Relaxed crystal structures

Cu6MgO8 (Fm-3m), relaxed in r2SCAN:
{"group": "Fm-3m", "cell": {"a": 9}, "sites": [["Cu", "24d", 0, 0.25, 0.25], ["Mg", "4a", 0, 0, 0], ["O", "32f", 0.1411, 0.1411, 0.1411]]}

Cu4PdAl5O10 (R-3m), relaxed in r2SCAN:
{"group": "R-3m", "cell": {"a": 2.841, "c": 85.709}, "sites": [["Pd", "3a", 0, 0, 0], ["Cu", "6c", 0, 0, 0.1996], ["Cu", "6c", 0, 0, 0.4011], ["Al", "6c", 0, 0, 0.1007], ["Al", "6c", 0, 0, 0.2985], ["Al", "3b", 0, 0, 0.5], ["O", "6c", 0, 0, 0.0237], ["O", "6c", 0, 0, 0.1779], ["O", "6c", 0, 0, 0.2213], ["O", "6c", 0, 0, 0.3794], ["O", "6c", 0, 0, 0.4228]]}

Cu4MgRh3O8 (R-3m), relaxed in r2SCAN:
{"group": "R-3m", "cell": {"a": 6.123, "c": 17.034}, "sites": [["Cu", "3a", 0, 0, 0], ["Cu", "9e", 0.5, 0, 0], ["Mg", "3b", 0, 0, 0.5], ["Rh", "9d", 0.5, 0, 0.5], ["O", "6c", 0, 0, 0.107], ["O", "18h", 0.502, 0.498, 0.1063]]}

Cu3MgRh2O6 (C2/m), relaxed in r2SCAN:
{"group": "C2/m", "cell": {"a": 5.277, "b": 9.155, "c": 5.962, "beta": 107.52}, "sites": [["Mg", "2a", 0, 0, 0], ["Rh", "4g", 0, 0.3334, 0], ["Cu", "2d", 0.5, 0, 0.5], ["Cu", "4h", 0.5, 0.3162, 0.5], ["O", "4i", 0.398, 0, 0.1818], ["O", "8j", 0.3938, 0.3306, 0.1824]]}

Cu4PdAl5O10 (C2/m), relaxed in r2SCAN:
{"group": "C2/m", "cell": {"a": 24.65, "b": 2.835, "c": 5.957, "beta": 106.07}, "sites": [["Pd", "2a", 0, 0, 0], ["Cu", "4i", 0.2, 0, 0.0054], ["Cu", "4i", 0.4018, 0, -0.0124], ["Al", "4i", 0.1014, 0, 0.5158], ["Al", "4i", 0.2997, 0, 0.4955], ["Al", "2d", 0.5, 0, 0.5], ["O", "4i", 0.0248, 0, 0.3479], ["O", "4i", 0.2215, 0, 0.3321], ["O", "4i", 0.4212, 0, 0.3157], ["O", "4i", 0.6226, 0, 0.3419], ["O", "4i", 0.8206, 0, 0.3212]]}
